Relaxed crystal structures

CaBiO2I (Cmcm), relaxed in r2SCAN:
{"group": "Cmcm", "cell": {"a": 5.748, "b": 13.34, "c": 5.668}, "sites": [["Ca", "4c", 0, 0.0809, 0.25], ["Bi", "4c", 0, 0.4222, 0.25], ["O", "8e", 0.262, 0, 0], ["I", "4c", 0, 0.7568, 0.25]]}

SrBiO2I (Cmmm), relaxed in r2SCAN:
{"group": "Cmmm", "cell": {"a": 13.823, "b": 5.763, "c": 5.884}, "sites": [["Sr", "4g", 0.1592, 0, 0], ["Bi", "4h", 0.3232, 0, 0.5], ["O", "8m", 0.25, 0.25, 0.2689], ["I", "2b", 0.5, 0, 0], ["I", "2d", 0, 0, 0.5]]}

CaBiO2Br (Cmmm), relaxed in PBEsol:
{"group": "Cmmm", "cell": {"a": 12.479, "b": 5.565, "c": 5.597}, "sites": [["Ca", "4g", 0.1631, 0, 0], ["Bi", "4h", 0.3361, 0, 0.5], ["O", "8m", 0.25, 0.25, 0.2583], ["Br", "2b", 0.5, 0, 0], ["Br", "2d", 0, 0, 0.5]]}

CaSbO2I (Cmcm), relaxed in PBEsol:
{"group": "Cmcm", "cell": {"a": 5.616, "b": 12.929, "c": 5.477}, "sites": [["Ca", "4c", 0, 0.0904, 0.25], ["Sb", "4c", 0, 0.4251, 0.25], ["O", "8e", 0.2681, 0, 0], ["I", "4c", 0, 0.7574, 0.25]]}

CaSbO2I (Cmcm), relaxed in r2SCAN:
{"group": "Cmcm", "cell": {"a": 5.665, "b": 13.255, "c": 5.489}, "sites": [["Ca", "4c", 0, 0.0901, 0.25], ["Sb", "4c", 0, 0.4282, 0.25], ["O", "8e", 0.271, 0, 0], ["I", "4c", 0, 0.759, 0.25]]}

CaAsO2I (Cmcm), relaxed in r2SCAN:
{"group": "Cmcm", "cell": {"a": 5.54, "b": 13.154, "c": 5.235}, "sites": [["Ca", "4c", 0, 0.098, 0.25], ["As", "4c", 0, 0.4395, 0.25], ["O", "8e", 0.2805, 0, 0], ["I", "4c", 0, 0.7588, 0.25]]}

CaSbO2I (Cmmm), relaxed in r2SCAN:
{"group": "Cmmm", "cell": {"a": 13.349, "b": 5.512, "c": 5.624}, "sites": [["Ca", "4g", 0.1624, 0, 0], ["Sb", "4h", 0.3222, 0, 0.5], ["O", "8m", 0.25, 0.25, 0.2689], ["I", "2b", 0.5, 0, 0], ["I", "2d", 0, 0, 0.5]]}

CaSbO2I (P21/m), relaxed in r2SCAN:
{"group": "P2_1/m", "cell": {"a": 7.673, "b": 4.051, "c": 7.387, "beta": 104.19}, "sites": [["Ca", "2e", 0.4106, 0.25, 0.1577], ["Sb", "2e", 0.9088, 0.25, 0.1445], ["O", "2e", 0.0961, 0.25, 0.9775], ["O", "2e", 0.65, 0.25, 0.0085], ["I", "2e", 0.7308, 0.25, 0.5526]]}

CaSbO2I (P21/m), relaxed in r2SCAN:
{"group": "P2_1/m", "cell": {"a": 7.303, "b": 4.117, "c": 7.627, "beta": 104.13}, "sites": [["Ca", "2e", 0.1587, 0.25, 0.4208], ["Sb", "2e", 0.1417, 0.25, 0.9054], ["O", "2e", 0.9727, 0.25, 0.0915], ["O", "2e", 0.9869, 0.25, 0.6526], ["I", "2e", 0.5607, 0.25, 0.2955]]}
